Relaxed structures: Ni(111) on LaInO3(100) (orthorhombic perovskite structure)

The metal film is strained to fit the substrate, and the learned potential PET-MAD placed it. DFT then relaxed the substrate's upper half and the film's two nearest planes, with the rest of the film rigid.

The substrate's slab alone (16 In, 16 La and 48 O atoms), relaxed in r2SCAN+rVV10:
80
Lattice="-8.2191 0 0 0 -11.4354 0 0 0 29.6044" pbc="T T F"
O -8.079 -9.486 5.5
O -4.254 -9.486 5.5
O -8.079 -3.768 5.5
O -4.254 -3.768 5.5
O -6.166 -6.365 6.036
O -6.166 -0.647 6.036
La -2.057 -8.707 6.146
La -2.057 -2.99 6.146
In -8.105 -11.347 6.436
In -4.227 -11.347 6.436
In -8.105 -5.63 6.436
In -4.227 -5.63 6.436
O -2.057 -11.037 6.503
La -6.167 -8.635 6.546
O -2.057 -5.319 6.503
La -6.167 -2.917 6.546
O -3.632 -7.405 7.494
O -0.48 -7.405 7.493
O -3.632 -1.688 7.494
O -0.48 -1.688 7.493
O -7.757 -10.372 8.28
O -4.57 -10.373 8.282
O -7.757 -4.654 8.28
O -4.57 -4.656 8.282
O -6.165 -7.901 9.017
La -2.056 -5.841 8.975
O -6.165 -2.184 9.017
La -2.056 -0.123 8.975
In -8.184 -8.552 9.303
In -4.146 -8.552 9.303
In -8.184 -2.834 9.303
In -4.146 -2.834 9.303
O -2.055 -9.176 9.425
O -2.055 -3.458 9.425
La -6.165 -11.344 9.751
La -6.165 -5.626 9.751
O -3.622 -6.837 10.513
O -0.487 -6.837 10.513
O -3.622 -1.119 10.513
O -0.487 -1.119 10.513
O -7.732 -9.695 11.127
O -4.597 -9.695 11.127
O -7.732 -3.978 11.127
O -4.597 -3.978 11.127
La -2.055 -8.485 11.889
La -2.055 -2.767 11.889
O -6.165 -6.317 12.215
O -6.165 -0.599 12.215
In -4.075 -11.411 12.337
In -0.036 -11.411 12.337
In -4.075 -5.693 12.337
In -0.036 -5.694 12.337
O -2.056 -10.761 12.623
O -2.056 -5.043 12.623
La -6.167 -8.701 12.666
La -6.167 -2.983 12.666
O -3.646 -7.513 13.36
O -0.459 -7.516 13.357
O -3.646 -1.795 13.36
O -0.459 -1.798 13.357
O -7.742 -10.264 14.145
O -4.59 -10.264 14.146
O -7.742 -4.546 14.145
O -4.59 -4.546 14.146
O -6.167 -8.179 15.138
La -2.059 -5.776 15.092
O -6.167 -2.461 15.138
La -2.059 -0.059 15.092
In -3.996 -8.488 15.204
In -0.119 -8.488 15.203
In -3.996 -2.771 15.204
In -0.119 -2.771 15.203
La -6.167 -5.849 15.493
La -6.167 -0.131 15.493
O -2.057 -9.224 15.603
O -2.057 -3.506 15.603
O -3.97 -6.627 16.14
O -0.145 -6.627 16.139
O -3.97 -0.909 16.14
O -0.145 -0.909 16.139

The strained film alone (80 Ni atoms), relaxed in r2SCAN+rVV10:
80
Lattice="-8.2191 0 0 0 -11.4354 0 0 0 29.6044" pbc="T T F"
Ni -6.273 -10.868 18.328
Ni -2.164 -10.868 18.328
Ni -4.219 -9.724 18.328
Ni -0.109 -9.724 18.328
Ni -6.273 -8.581 18.328
Ni -2.164 -8.581 18.328
Ni -4.219 -7.437 18.328
Ni -0.109 -7.437 18.328
Ni -6.273 -6.294 18.328
Ni -2.164 -6.294 18.328
Ni -4.219 -5.15 18.328
Ni -0.109 -5.15 18.328
Ni -6.273 -4.007 18.328
Ni -2.164 -4.007 18.328
Ni -4.219 -2.863 18.328
Ni -0.109 -2.863 18.328
Ni -6.273 -1.72 18.328
Ni -2.164 -1.72 18.328
Ni -4.219 -0.576 18.328
Ni -0.109 -0.576 18.328
Ni -4.928 -10.868 20.373
Ni -0.819 -10.868 20.373
Ni -6.983 -9.725 20.373
Ni -2.873 -9.725 20.373
Ni -4.928 -8.581 20.373
Ni -0.819 -8.581 20.373
Ni -6.983 -7.438 20.373
Ni -2.873 -7.438 20.373
Ni -4.928 -6.294 20.373
Ni -0.819 -6.294 20.373
Ni -6.983 -5.151 20.373
Ni -2.873 -5.151 20.373
Ni -4.928 -4.007 20.373
Ni -0.819 -4.007 20.373
Ni -6.983 -2.864 20.373
Ni -2.873 -2.864 20.373
Ni -4.928 -1.72 20.373
Ni -0.819 -1.72 20.373
Ni -6.983 -0.577 20.373
Ni -2.873 -0.577 20.373
Ni -7.689 -10.869 22.417
Ni -3.58 -10.869 22.417
Ni -5.635 -9.725 22.417
Ni -1.525 -9.725 22.417
Ni -7.689 -8.582 22.417
Ni -3.58 -8.582 22.417
Ni -5.635 -7.438 22.417
Ni -1.525 -7.438 22.417
Ni -7.689 -6.295 22.417
Ni -3.58 -6.295 22.417
Ni -5.635 -5.151 22.417
Ni -1.525 -5.151 22.417
Ni -7.689 -4.008 22.417
Ni -3.58 -4.008 22.417
Ni -5.635 -2.864 22.417
Ni -1.525 -2.864 22.417
Ni -7.689 -1.721 22.417
Ni -3.58 -1.721 22.417
Ni -5.635 -0.577 22.417
Ni -1.525 -0.577 22.417
Ni -6.319 -10.869 24.418
Ni -2.21 -10.869 24.418
Ni -4.265 -9.725 24.418
Ni -0.155 -9.725 24.418
Ni -6.319 -8.582 24.418
Ni -2.21 -8.582 24.418
Ni -4.265 -7.438 24.418
Ni -0.155 -7.438 24.418
Ni -6.319 -6.295 24.418
Ni -2.21 -6.295 24.418
Ni -4.265 -5.151 24.418
Ni -0.155 -5.151 24.418
Ni -6.319 -4.008 24.418
Ni -2.21 -4.008 24.418
Ni -4.265 -2.864 24.418
Ni -0.155 -2.864 24.418
Ni -6.319 -1.721 24.418
Ni -2.21 -1.721 24.418
Ni -4.265 -0.577 24.418
Ni -0.155 -0.577 24.418
